Relaxed surfaces of TiPt2O6 (Pbcn)

Miller indices refer to the conventional cell with roughly a = 13.6 Å, b = 5.5 Å, c = 5.0 Å. A slab's termination, or an adsorbate's site, needn't be the most stable one. Unless it was free, the lattice is the bulk crystal's, which may come from another functional.

A (100) slab (24 O, 8 Pt and 4 Ti atoms), relaxed in r2SCAN+U with the first 16 atoms held:
36
Lattice="5.1382 0 0 0 5.5715 0 0 0 27.8053" pbc="T T F"
O 2.916 0.526 11.631
O 0.346 5.046 11.631
O 0.346 2.26 11.717
O 2.916 3.312 11.717
Pt 1.281 0.812 12.764
Pt 3.851 4.759 12.764
O 4.689 0.677 13.793
O 2.119 4.894 13.793
O 2.192 2.124 14.012
O 4.761 3.447 14.012
Ti 3.854 1.998 15.005
Ti 1.285 3.573 15.005
O 0.377 2.124 15.997
O 2.946 3.447 15.997
O 3.019 0.677 16.216
O 0.45 4.894 16.216
O 2.949 0.522 7.342
O 0.38 5.049 7.342
Ti 1.479 0.569 8.365
Ti 4.048 5.003 8.365
O 4.826 0.754 9.357
O 2.257 4.818 9.357
O 2.148 2.123 9.5
O 4.717 3.449 9.5
Pt 3.857 2 10.581
Pt 1.288 3.572 10.581
Pt 1.274 0.798 17.254
Pt 3.843 4.774 17.254
O 2.185 2.262 18.243
O 4.754 3.309 18.243
O 4.808 0.515 18.425
O 2.239 5.056 18.425
Pt 3.836 2.054 19.421
Pt 1.267 3.517 19.421
O 0.296 2.251 20.51
O 2.865 3.321 20.51

A (310) slab (72 O, 24 Pt and 12 Ti atoms), relaxed in r2SCAN+U:
108
Lattice="5.1382 0 0 0 21.3751 0 0 0 24.1049" pbc="T T F"
O 2.314 2.088 7.441
O 0.283 5.818 7.37
O 2.196 9.182 7.368
O 0.255 12.776 7.441
O 2.286 16.505 7.37
O 0.373 19.869 7.368
O 2.89 6.629 7.989
O 4.818 17.317 7.989
O 4.743 3.086 8.096
Pt 3.855 4.909 8.128
Pt 3.816 8.398 8.147
O 4.715 10.187 8.132
O 2.964 13.774 8.096
Pt 3.852 15.597 8.128
Pt 3.892 19.085 8.147
O 2.993 20.874 8.132
Ti 3.739 1.342 8.284
Ti 3.969 12.03 8.284
O 0.384 0.811 8.829
O 2.185 11.498 8.829
Ti 1.27 2.59 8.882
O 2.065 4.336 8.897
Ti 1.299 13.277 8.882
O 0.504 15.024 8.897
Pt 1.255 6.162 9.037
Pt 1.299 9.695 9.04
Pt 1.315 16.849 9.037
Pt 1.27 20.382 9.04
O 0.38 7.938 9.157
O 2.189 18.626 9.157
O 2.943 1.838 9.833
O 4.694 5.424 9.802
O 2.926 8.817 9.825
O 4.765 12.526 9.833
O 3.014 16.112 9.802
O 4.782 19.505 9.825
O 0.456 2.849 10.81
O 0.327 10.182 10.815
O 2.113 13.537 10.81
O 2.242 20.869 10.815
O 2.22 6.439 10.853
O 0.349 17.126 10.853
O 4.803 0.336 11.466
O 2.905 11.023 11.466
Pt 3.883 2.113 11.586
Pt 3.857 9.282 11.561
Pt 3.825 12.801 11.586
Pt 3.85 19.97 11.561
O 3.036 3.922 11.682
Ti 3.823 5.696 11.657
O 4.755 7.475 11.723
O 4.671 14.61 11.682
Ti 3.884 16.384 11.657
O 2.952 18.163 11.723
O 0.383 5.186 12.382
Ti 1.315 6.966 12.448
O 2.102 8.739 12.423
O 2.186 15.874 12.382
Ti 1.254 17.653 12.448
O 0.467 19.427 12.423
Pt 1.281 3.379 12.543
Pt 1.256 10.549 12.519
Pt 1.288 14.067 12.543
Pt 1.314 21.236 12.519
O 2.234 1.639 12.639
O 0.335 12.326 12.639
O 4.811 2.48 13.29
O 2.918 6.223 13.252
O 4.683 9.812 13.295
O 2.896 13.168 13.29
O 4.79 16.911 13.252
O 3.025 20.5 13.295
O 0.374 0.136 14.272
O 2.213 3.845 14.28
O 0.445 7.238 14.303
O 2.196 10.823 14.272
O 0.356 14.532 14.28
O 2.124 17.925 14.303
O 4.758 4.724 14.948
O 2.949 15.411 14.948
Pt 3.839 2.967 15.065
Pt 3.884 6.5 15.068
Pt 3.868 13.654 15.065
Pt 3.824 17.188 15.068
O 3.073 8.325 15.208
Ti 3.868 10.072 15.223
O 4.635 19.013 15.208
Ti 3.839 20.76 15.223
O 2.953 1.163 15.276
O 4.754 11.851 15.276
Ti 1.17 0.632 15.82
Ti 1.4 11.319 15.82
O 0.424 2.475 15.973
Pt 1.323 4.264 15.958
Pt 1.283 7.752 15.977
O 0.395 9.576 16.008
O 2.146 13.163 15.973
Pt 1.246 14.952 15.958
Pt 1.286 18.44 15.977
O 2.174 20.263 16.008
O 2.249 6.032 16.116
O 0.321 16.72 16.116
O 2.942 3.48 16.737
O 4.855 6.844 16.735
O 2.824 10.574 16.664
O 4.765 14.168 16.737
O 2.852 17.532 16.735
O 4.883 21.261 16.664

A (311) slab (96 O, 32 Pt and 16 Ti atoms), relaxed in r2SCAN+U:
144
Lattice="7.5791 0 0 2.8712 17.4907 0 0 0 25.8431" pbc="T T F"
O 6.53 5.254 7.392
O 2.385 11.099 7.382
O 5.933 16.955 7.531
O 3.735 4.618 7.746
O 4.256 1.832 7.772
O 7.562 7.699 7.827
O 3.685 13.557 7.799
O 3.195 16.165 7.899
O 7.142 10.366 7.958
Pt 8.16 5.931 8.107
Pt 2.818 3.037 8.247
O 4.778 7.298 8.303
Pt 3.983 11.716 8.312
O 8.286 13.114 8.254
Pt 9.731 14.571 8.325
O 1.397 1.499 8.4
O 1.045 4.03 8.361
Ti 6.256 8.858 8.353
O 4.411 9.722 8.439
Ti 4.513 0.146 8.477
O 8 15.638 8.508
Ti 4.545 17.026 8.694
Pt 5.195 5.357 8.813
Pt 7.378 2.56 8.92
Pt 8.675 11.211 8.861
Pt 6.731 14.149 8.928
Ti 3.281 8.219 9.019
O 2.202 6.674 9.111
O 5.736 12.387 9.188
O 6.286 0.853 9.262
O 5.639 3.508 9.401
O 1.657 9.395 9.472
O 5.141 15.216 9.566
O 2.674 12.038 9.786
O 3.423 0.135 9.911
O 6.512 6.006 10.093
O 3.03 2.712 10.243
O 6.455 8.764 10.24
O 9.88 14.626 10.286
O 4.015 5.228 10.523
O 3.61 16.947 10.582
O 7.751 11.191 10.692
O 3.648 7.969 10.791
O 7.157 13.837 10.81
O 7.643 2.296 10.879
Ti 2.504 6.293 11.145
O 4.751 10.677 11.146
Pt 6.07 12.188 11.139
Ti 4.128 15.22 11.125
Pt 6.74 0.549 11.185
Pt 4.66 3.45 11.154
Pt 8.135 9.298 11.166
O 1.308 4.835 11.279
O 8.312 16.519 11.435
O 8.522 7.33 11.501
O 4.402 13.25 11.506
Ti 7.147 5.838 11.713
Pt 3.14 11.694 11.714
O 5.127 1.576 11.771
Pt 1.733 2.921 11.755
Pt 5.186 8.802 11.794
Pt 3.799 0.068 11.86
Ti 8.783 14.65 11.862
O 2.242 9.911 12.034
O 6.196 4.236 12.16
O 5.595 15.886 12.227
O 2.099 1.037 12.281
O 5.668 6.982 12.406
O 9.15 12.768 12.416
O 3.386 3.483 12.744
O 6.806 9.516 12.685
O 2.815 15.157 12.687
O 2.969 6.306 13.099
O 7.127 0.272 13.158
O 6.411 12.122 13.156
O 0.687 2.807 13.437
O 7.654 14.511 13.428
O 4.256 8.751 13.562
O 3.631 11.393 13.616
O 7.738 5.553 13.683
O 6.983 17.368 13.809
Pt 1.168 0.986 14.049
Pt 2.556 9.721 13.983
Ti 8.022 12.629 13.981
Ti 6.787 3.95 14.13
Pt 4.622 6.867 14.088
O 8.806 8.212 14.072
Pt 6.086 15.585 14.129
O 5.412 2.458 14.343
O 4.824 14.029 14.337
O 8.493 10.76 14.408
O 5.047 4.953 14.564
Pt 5.799 0.49 14.677
Ti 3.851 3.495 14.698
Pt 1.695 6.338 14.689
Pt 7.194 9.239 14.658
Ti 5.098 12.059 14.718
Pt 3.156 15.091 14.704
O 4.475 16.602 14.697
O 6.291 7.492 14.964
O 9.648 13.442 15.033
O 2.706 1.82 15.052
O 9.054 16.088 15.151
O 2.339 4.56 15.32
O 5.616 10.332 15.261
O 7.479 1.025 15.603
O 3.325 7.076 15.6
O 6.924 12.652 15.557
O 7.422 3.782 15.75
O 2.932 9.653 15.932
O 6.552 15.241 16.057
O 4.085 12.063 16.277
O 4.698 0.394 16.371
O 8.294 6.28 16.442
O 7.648 8.935 16.581
O 4.153 3.114 16.732
O 3.49 14.892 16.655
Ti 3.073 1.569 16.824
Pt 6.555 7.229 16.924
Pt 2.495 13.13 16.915
Pt 1.16 4.431 17.03
Pt 8.13 16.068 16.982
Ti 4.681 10.253 17.149
O 8.805 11.641 17.335
O 1.943 0.066 17.404
O 4.958 8.289 17.443
Ti 1.842 9.643 17.367
Ti 7.678 0.93 17.49
O 1.577 2.49 17.54
O 5.31 5.758 17.482
Pt 7.074 12.708 17.518
Pt 5.242 15.563 17.531
Pt 3.536 6.752 17.596
O 8.519 14.165 17.589
Pt 5.773 3.857 17.736
O 6.031 11.114 17.944
O 9.663 16.913 17.885
O 6.372 2.09 18.016
O 5.541 13.722 18.044
O 2.62 5.171 18.097
O 2.099 7.957 18.071
O 3.293 10.324 18.312
O 7.404 4.534 18.451
O 6.841 16.18 18.461

A (210) slab (72 O, 24 Pt and 12 Ti atoms), relaxed in r2SCAN+U with the first 44 atoms held:
108
Lattice="5.1382 0 0 0 17.3692 0 0 0 28.4083" pbc="T T F"
O 0.377 3.911 11.624
O 2.946 10.135 11.776
O 4.689 1.293 11.928
Pt 1.281 14.498 11.954
Ti 3.854 3.069 12.164
O 2.223 7.612 12.337
O 0.346 16.231 12.392
O 4.689 13.622 12.511
O 2.946 4.76 12.639
Pt 1.281 0.59 12.691
Pt 3.857 6.559 12.845
O 2.192 2.388 12.898
O 0.45 10.895 13.026
O 4.792 8.287 13.144
O 2.916 16.906 13.199
Ti 1.285 4.08 13.372
O 0.45 5.856 13.609
Pt 3.857 10.019 13.582
O 2.192 14.383 13.761
O 4.761 3.237 13.912
Pt 1.288 7.601 14.091
O 3.019 11.764 14.065
Ti 3.854 13.541 14.301
O 0.346 0.715 14.474
O 2.223 9.333 14.529
O 3.019 6.725 14.648
Pt 1.288 11.061 14.828
O 4.761 15.232 14.776
O 0.377 12.86 15.035
Pt 3.851 17.031 14.982
O 2.119 3.998 15.163
O 2.916 1.389 15.281
O 4.792 10.008 15.336
Ti 1.285 14.551 15.509
Pt 3.851 3.122 15.719
O 2.119 16.328 15.745
O 0.377 7.486 15.898
O 2.946 13.709 16.049
Pt 1.281 0.704 16.228
O 4.689 4.867 16.202
Ti 3.854 6.643 16.438
O 2.223 11.186 16.611
O 0.346 2.436 16.666
O 4.689 17.197 16.785
O 0.305 0.519 7.407
O 4.933 15.195 7.763
O 2.262 16.28 8.013
Ti 4.135 16.783 8.036
O 2.298 4.093 8.075
O 2.991 1.288 8.28
Pt 1.497 14.586 8.541
Pt 3.864 3.046 8.626
O 0.377 7.385 8.746
O 4.84 4.761 8.838
Ti 1.352 0.69 8.91
O 2.962 13.518 8.924
O 0.508 2.326 9.307
Pt 3.899 6.449 9.34
O 2.247 10.849 9.542
O 2.985 8.193 9.688
O 4.842 17.029 9.715
Pt 1.321 4.084 9.784
O 2.202 5.793 10.247
Ti 3.714 9.976 10.155
O 0.386 14.317 10.182
O 4.729 11.682 10.334
O 3.026 3.199 10.363
Pt 1.271 7.522 10.497
O 0.362 9.323 10.673
Pt 3.805 13.462 10.669
O 2.14 0.434 10.86
O 2.908 15.208 10.996
O 4.794 6.472 11.068
Ti 1.235 11.009 11.08
O 2.124 12.758 11.495
Pt 3.852 16.926 11.458
O 2.967 8.348 16.892
Pt 1.283 4.158 16.963
O 2.221 5.935 17.198
Pt 3.852 10.136 17.163
O 0.438 14.472 17.316
O 4.764 11.87 17.446
O 2.902 3.126 17.491
Ti 1.389 7.702 17.788
Pt 3.876 13.585 17.898
O 2.202 0.615 17.99
O 0.43 9.474 17.975
O 4.775 6.938 18.211
Pt 1.328 11.213 18.334
O 3.055 15.339 18.382
O 0.286 4.221 18.721
Ti 3.867 17.039 18.714
O 2.252 12.918 18.842
O 2.968 10.3 18.912
O 4.735 1.402 19.113
Pt 1.276 14.621 19.06
Pt 3.807 3.16 19.35
O 2.227 7.46 19.365
O 0.377 16.4 19.434
Ti 1.4 0.748 19.611
O 4.841 13.586 19.615
O 2.888 4.86 19.884
Pt 3.889 6.589 19.904
O 2.097 2.493 20.174
O 2.827 17.218 20.254
Pt 1.106 4.273 20.522
O 0.291 5.957 20.833
O 4.731 3.217 21.078
